Relaxed crystal structures

BaEu2PdO5 (P4/mbm), relaxed in r2SCAN:
{"group": "P4/mbm", "cell": {"a": 6.651, "c": 5.909}, "sites": [["Ba", "2a", 0, 0, 0], ["Eu", "4h", 0.1752, 0.6752, 0.5], ["Pd", "2d", 0, 0.5, 0], ["O", "2b", 0, 0, 0.5], ["O", "8k", 0.358, 0.858, 0.25]]}

Eu2O2(SO4) (C2/c), relaxed in r2SCAN:
{"group": "C2/c", "cell": {"a": 13.844, "b": 4.18, "c": 8.111, "beta": 107.43}, "sites": [["Eu", "8f", 0.1682, 0.4901, 0.0835], ["S", "4e", 0, 0.0524, 0.25], ["O", "8f", 0.2459, 0.9812, 0.1229], ["O", "8f", 0.9991, 0.2623, 0.1017], ["O", "8f", 0.0921, 0.8544, 0.2955]]}

EuWO4Cl (C2/m), relaxed in r2SCAN:
{"group": "C2/m", "cell": {"a": 10.472, "b": 7.418, "c": 6.945, "beta": 107.23}, "sites": [["Eu", "4i", 0.2254, 0, 0.1214], ["W", "4i", 0.3648, 0, 0.7369], ["Cl", "4i", -0.0106, 0, 0.2324], ["O", "4i", 0.3015, 0, 0.4721], ["O", "4i", 0.5417, 0, 0.8093], ["O", "8j", 0.3016, 0.1878, 0.8422]]}
